Relaxed structures: P213 CoSi(100) on P42/mnm IrO2(110)

2 cells of CoSi(100) on 2 of IrO2(110), with [01-1] along [001]; the film is strained by +2.1% and +2.1% in the plane and −1.2% along its normal. The learned potential PET-MAD placed the film on the substrate, for up to three pairs of terminations. DFT then relaxed up to 6 Å on each side of the interface, with the rest of the substrate held and the rest of the film rigid, and the same atoms of each slab alone.

The interface (24 Co, 16 Ir, 32 O and 24 Si atoms), relaxed in r2SCAN+rVV10:
96
Lattice="6.3177 0 0 0 6.3217 0 0 0 38.4" pbc="T T F"
O 0 0.019 6.75
O 3.158 0.019 6.75
Ir 1.58 0.017 7.897
Ir 4.739 0.017 7.897
O 1.579 1.975 7.862
O 4.738 1.975 7.862
O 1.58 4.38 7.857
O 4.739 4.38 7.857
Ir 0 3.179 7.983
Ir 3.159 3.179 7.983
O 3.158 0.012 9.148
O 6.317 0.012 9.148
O 0 3.142 9.9
O 3.158 3.142 9.9
O 1.579 1.211 11.095
O 4.738 1.211 11.095
Ir 1.579 3.159 11.098
Ir 4.738 3.159 11.098
O 1.58 5.105 11.086
O 4.739 5.105 11.086
Ir 0 6.32 11.093
Ir 3.159 6.32 11.093
O 0 3.161 12.318
O 3.159 3.161 12.318
O 0 0 13.06
O 3.159 0 13.06
O 1.576 1.945 14.271
O 4.736 1.944 14.263
Ir 3.156 3.158 14.262
Ir 6.313 3.157 14.256
O 1.576 4.368 14.265
O 4.735 4.37 14.258
Ir 1.577 6.317 14.288
Ir 4.739 6.319 14.284
O 3.151 0.007 15.496
O 0.009 6.284 15.488
O 3.144 3.169 16.203
O 6.3 3.151 16.191
Ir 1.549 3.165 17.397
Ir 4.728 3.164 17.39
O 1.567 1.213 17.55
O 4.697 1.22 17.462
O 4.718 5.108 17.479
Ir 6.278 0.019 17.62
O 1.552 5.119 17.567
Ir 3.136 6.314 17.613
O 3.138 3.158 18.635
O 6.301 3.178 18.58
Si 6.066 0.52 19.985
Si 2.971 3.855 20.146
Co 3.804 6.021 20.144
Co 0.63 2.8 20.225
Si 2.168 1.079 20.821
Si 5.328 4.285 20.91
Co 4.483 2.083 21.074
Co 1.317 5.248 21.054
Co 2.228 3.002 22.187
Co 5.391 6.177 22.225
Si 0.044 2.073 22.291
Si 3.206 5.311 22.298
Si 3.77 1.5 23.097
Si 0.616 4.658 23.093
Co 1.523 0.524 23.155
Co 4.653 3.689 23.152
Si 5.944 0.508 24.449
Co 0.618 2.764 24.391
Si 2.776 3.668 24.446
Co 3.783 5.923 24.407
Si 2.197 1.096 25.256
Co 4.455 2.083 25.304
Si 5.356 4.257 25.256
Co 1.296 5.244 25.304
Si 0.023 2.091 26.606
Co 2.194 2.989 26.552
Si 3.182 5.252 26.606
Co 5.353 6.15 26.552
Si 3.764 1.502 27.407
Si 0.605 4.663 27.407
Co 1.514 0.517 27.451
Co 4.673 3.678 27.451
Co 0.601 2.769 28.685
Co 3.76 5.93 28.685
Si 5.943 0.52 28.763
Si 2.784 3.681 28.763
Si 2.191 1.101 29.559
Co 4.437 2.067 29.553
Si 5.35 4.262 29.559
Co 1.278 5.228 29.553
Co 2.166 3.03 30.824
Co 5.325 6.19 30.824
Si 0.011 2.086 31.048
Si 3.169 5.247 31.048
Co 1.554 0.468 31.597
Co 4.713 3.629 31.597
Si 3.679 1.461 31.661
Si 0.52 4.622 31.661

The strained slab of P213 CoSi(100) alone (24 Co and 24 Si atoms), relaxed in r2SCAN+rVV10:
48
Lattice="6.3177 0 0 0 6.3217 0 0 0 25.6" pbc="T T F"
Si 6.003 0.606 7.077
Co 0.678 2.739 7.122
Si 2.845 3.766 7.077
Co 3.837 5.9 7.122
Si 2.216 1.105 7.677
Si 5.375 4.266 7.677
Co 4.423 2.115 7.873
Co 1.265 5.276 7.873
Co 2.227 3.008 9.15
Co 5.385 6.169 9.15
Si 0.034 2.085 9.172
Si 3.192 5.246 9.172
Co 1.528 0.507 10.01
Si 3.771 1.486 9.958
Co 4.687 3.668 10.01
Si 0.612 4.647 9.958
Si 5.952 0.505 11.327
Co 0.618 2.751 11.277
Si 2.793 3.666 11.327
Co 3.777 5.912 11.277
Si 2.2 1.09 12.126
Si 5.359 4.251 12.126
Co 4.458 2.077 12.175
Co 1.3 5.238 12.175
Co 2.197 2.983 13.422
Co 5.356 6.144 13.422
Si 0.026 2.085 13.476
Si 3.185 5.246 13.476
Co 1.517 0.511 14.321
Si 3.768 1.496 14.277
Co 4.676 3.671 14.321
Si 0.609 4.657 14.277
Si 5.946 0.514 15.633
Co 0.605 2.763 15.555
Si 2.787 3.675 15.633
Co 3.763 5.924 15.555
Si 2.195 1.095 16.429
Co 4.44 2.061 16.423
Si 5.353 4.256 16.429
Co 1.281 5.221 16.423
Co 2.169 3.023 17.694
Co 5.328 6.184 17.694
Si 0.014 2.08 17.918
Si 3.173 5.241 17.918
Co 1.557 0.462 18.467
Si 3.683 1.455 18.531
Co 4.716 3.623 18.467
Si 0.524 4.616 18.531
